Relaxed point defects in NiRh2O6 (P42/mnm)

Each is one defect in a periodic cell, named by the atoms that it adds and removes. Nearby atoms may have rearranged, and its site needn't be the most stable one. Unless it was free, the lattice is the bulk crystal's, which may come from another functional.

One O vacancy (Ni10O59Rh20, net moment 23.2 μB), relaxed in r2SCAN:
89
Lattice="8.8452 -4.4226 0 4.4226 8.8452 0 0 4.4226 9.1182" pbc="T T T"
O 3.152 -1.334 0
O 5.765 1.359 0
O 7.536 3.102 -0.001
Ni 13.219 4.378 0.002
Ni 4.456 4.46 0
O 5.781 5.79 0.002
Rh 6.647 -2.195 1.523
O 9.7 -0.877 1.49
O 5.301 -0.837 1.518
O 3.558 0.875 1.494
O 7.994 0.865 1.513
Rh 6.653 2.229 1.528
Rh 11.048 2.21 1.524
Rh 2.276 2.28 1.535
O 5.315 3.603 1.497
O 9.703 3.568 1.51
O 3.587 5.302 1.493
O 7.998 5.3 1.518
O 12.495 5.344 1.458
Rh 6.662 6.665 1.524
O 5.347 8.084 1.459
Rh 4.435 0.019 3.031
Rh 8.851 0.001 3.034
O 10.212 1.348 3.045
Rh 8.858 4.44 3.032
Rh 4.455 4.458 3.017
O 10.228 5.77 3.038
O 3.096 7.521 3.022
O 7.509 7.519 3.048
Rh 4.457 8.885 3.02
O 7.504 -1.35 3.054
O 1.392 1.401 3.056
O 5.784 1.383 3.053
O 3.106 3.114 3.065
O 7.507 3.082 3.058
O 5.783 5.83 3.051
O 9.741 3.555 4.549
Ni 2.231 6.652 4.535
O 3.559 0.905 4.56
O 7.987 0.893 4.564
Ni 2.224 2.235 4.572
Ni 6.65 2.226 4.56
O 0.895 3.569 4.569
O 5.329 3.574 4.557
O 3.565 5.331 4.55
O 7.979 5.323 4.558
O 12.418 5.33 4.556
Ni 11.079 6.65 4.561
Ni 6.646 6.662 4.56
O 5.331 8.009 4.558
O 9.743 7.979 4.556
O 3.105 7.531 6.041
Rh 8.88 0.038 6.103
O 5.81 1.355 6.067
O 10.239 1.395 6.059
O 3.082 3.094 6.067
O 7.509 3.075 6.064
Rh 4.433 4.443 6.082
Rh 8.855 4.428 6.08
O 5.778 5.81 6.07
O 10.221 5.778 6.053
O 7.507 7.51 6.063
O 11.944 7.522 6.096
Rh 4.449 8.879 6.099
Rh 8.861 8.863 6.08
O 5.777 10.243 6.083
Rh 6.649 2.231 7.592
O 5.3 3.586 7.595
O 9.705 3.551 7.62
O 3.556 5.295 7.62
O 7.998 5.294 7.601
Rh 11.051 6.636 7.587
Rh 2.276 6.701 7.576
Rh 6.652 6.653 7.59
O 5.308 8.022 7.622
O 9.709 7.994 7.601
O 3.581 9.72 7.622
O 8.003 9.725 7.597
Rh 6.66 11.084 7.597
O 8.075 0.925 7.662
O 0.925 3.661 7.665
O 7.498 3.136 9.117
Ni 4.453 4.441 9.117
Ni 8.844 4.438 9.115
O 10.17 5.745 9.114
O 3.124 7.55 9.116
O 11.89 7.488 9.116
Ni 8.856 8.858 9.116
O 10.192 10.196 9.116
